Relaxed crystal structures

HoRh2H2 (P6/mmm), relaxed in r2SCAN:
{"group": "P6/mmm", "cell": {"a": 4.404, "c": 3.576}, "sites": [["Ho", "1a", 0, 0, 0], ["Rh", "2d", "1/3", "2/3", 0.5], ["H", "2c", "1/3", "2/3", 0]]}

NaPd2H2 (P6/mmm), relaxed in r2SCAN:
{"group": "P6/mmm", "cell": {"a": 4.659, "c": 3.354}, "sites": [["Na", "1a", 0, 0, 0], ["Pd", "2d", "1/3", "2/3", 0.5], ["H", "2c", "1/3", "2/3", 0]]}

NaPd2H2 (P-3m1), relaxed in r2SCAN:
{"group": "P-3m1", "cell": {"a": 2.99, "c": 7.165}, "sites": [["Na", "1a", 0, 0, 0], ["Pd", "2d", "1/3", "2/3", 0.3362], ["H", "2d", "1/3", "2/3", 0.7452]]}

KPd2H2 (C2/m), relaxed in r2SCAN:
{"group": "C2/m", "cell": {"a": 5.316, "b": 5.452, "c": 5.785, "beta": 105.95}, "sites": [["K", "2a", 0, 0, 0], ["Pd", "4f", 0.25, 0.25, 0.5], ["H", "4i", 0.3281, 0, 0.692]]}

KPd2H2 (P-3m1), relaxed in r2SCAN:
{"group": "P-3m1", "cell": {"a": 3.092, "c": 7.689}, "sites": [["K", "1a", 0, 0, 0], ["Pd", "2d", "1/3", "2/3", 0.3501], ["H", "2d", "1/3", "2/3", 0.7104]]}

RbPd2H2 (I4/mmm), relaxed in r2SCAN:
{"group": "I4/mmm", "cell": {"a": 3.857, "c": 11.439}, "sites": [["Rb", "2a", 0, 0, 0], ["Pd", "4d", 0, 0.5, 0.25], ["H", "4e", 0, 0, 0.2563]]}

NaPd2H2 (R-3m), relaxed in r2SCAN:
{"group": "R-3m", "cell": {"a": 3.047, "c": 21.889}, "sites": [["Na", "3a", 0, 0, 0], ["Pd", "6c", 0, 0, 0.2216], ["H", "6c", 0, 0, 0.1014]]}

NaPd2H2 (P-3m1), relaxed in PBEsol:
{"group": "P-3m1", "cell": {"a": 2.945, "c": 7.247}, "sites": [["Na", "1a", 0, 0, 0], ["Pd", "2d", "1/3", "2/3", 0.3396], ["H", "2d", "1/3", "2/3", 0.7466]]}

LiPd2H2 (P-3m1), relaxed in PBEsol:
{"group": "P-3m1", "cell": {"a": 2.874, "c": 6.641}, "sites": [["Li", "1a", 0, 0, 0], ["Pd", "2d", "1/3", "2/3", 0.3239], ["H", "2d", "1/3", "2/3", 0.7875]]}

CaPd2H2 (P-3m1), relaxed in r2SCAN:
{"group": "P-3m1", "cell": {"a": 3.306, "c": 6.605}, "sites": [["Ca", "1a", 0, 0, 0], ["Pd", "2d", "1/3", "2/3", 0.3296], ["H", "2d", "1/3", "2/3", 0.7235]]}

NaPd2H2 (R-3m), relaxed in r2SCAN:
{"group": "R-3m", "cell": {"a": 3.001, "c": 21.393}, "sites": [["Na", "3a", 0, 0, 0], ["Pd", "6c", 0, 0, 0.2212], ["H", "6c", 0, 0, 0.4197]]}
